Relaxed crystal structures

La3AsTe3 (R3c), relaxed in r2SCAN+rVV10:
{"group": "R3c", "cell": {"a": 13.576, "c": 8.132}, "sites": [["La", "18b", 0.8445, 0.0379, 0.4167], ["As", "6a", 0, 0, 0.1528], ["Te", "18b", 0.8844, 0.2654, 0.6137]]}

La3AsSe3 (R3c), relaxed in r2SCAN+rVV10:
{"group": "R3c", "cell": {"a": 12.856, "c": 7.837}, "sites": [["La", "18b", 0.8371, 0.0391, 0.4167], ["As", "6a", 0, 0, 0.1538], ["Se", "18b", 0.8845, 0.265, 0.6155]]}

Nd3AsSe3 (R3c), relaxed in r2SCAN+rVV10:
{"group": "R3c", "cell": {"a": 12.609, "c": 7.695}, "sites": [["Nd", "18b", 0.8381, 0.0399, 0.4167], ["As", "6a", 0, 0, 0.1541], ["Se", "18b", 0.8837, 0.2644, 0.616]]}

Ga3AsTe3 (R3m), relaxed in r2SCAN+rVV10:
{"group": "R3m", "cell": {"a": 8.212, "c": 10.193}, "sites": [["Ga", "9b", 0.1538, 0.8462, 0.325], ["As", "3a", 0, 0, 0.2196], ["Te", "9b", 0.8463, 0.1537, 0.9167]]}

In3AsSe3 (R3m), relaxed in r2SCAN+rVV10:
{"group": "R3m", "cell": {"a": 8.296, "c": 10.042}, "sites": [["In", "9b", 0.1571, 0.8429, 0.325], ["As", "3a", 0, 0, 0.1974], ["Se", "9b", 0.8449, 0.1551, 0.9189]]}

Sm3AsS3 (R3c), relaxed in r2SCAN+rVV10:
{"group": "R3c", "cell": {"a": 12.044, "c": 7.433}, "sites": [["Sm", "18b", 0.8342, 0.0414, 0.4167], ["As", "6a", 0, 0, 0.1541], ["S", "18b", 0.8835, 0.263, 0.6178]]}

Nd3AsSe3 (P213), relaxed in r2SCAN+rVV10:
{"group": "P2_13", "cell": {"a": 8.899}, "sites": [["Nd", "12b", 0.3694, 0.0005, 0.2546], ["As", "4a", 0.0771, 0.0771, 0.0771], ["Se", "4a", 0.3275, 0.3275, 0.3275], ["Se", "4a", 0.572, 0.572, 0.572], ["Se", "4a", 0.8236, 0.8236, 0.8236]]}

Nd3AsSe3 (I4132), relaxed in r2SCAN+rVV10:
{"group": "I4_132", "cell": {"a": 11.962}, "sites": [["Nd", "24g", 0.125, 0.1282, 0.3782], ["As", "8a", 0.125, 0.125, 0.125], ["Se", "24h", 0.125, 0.3706, 0.8794]]}
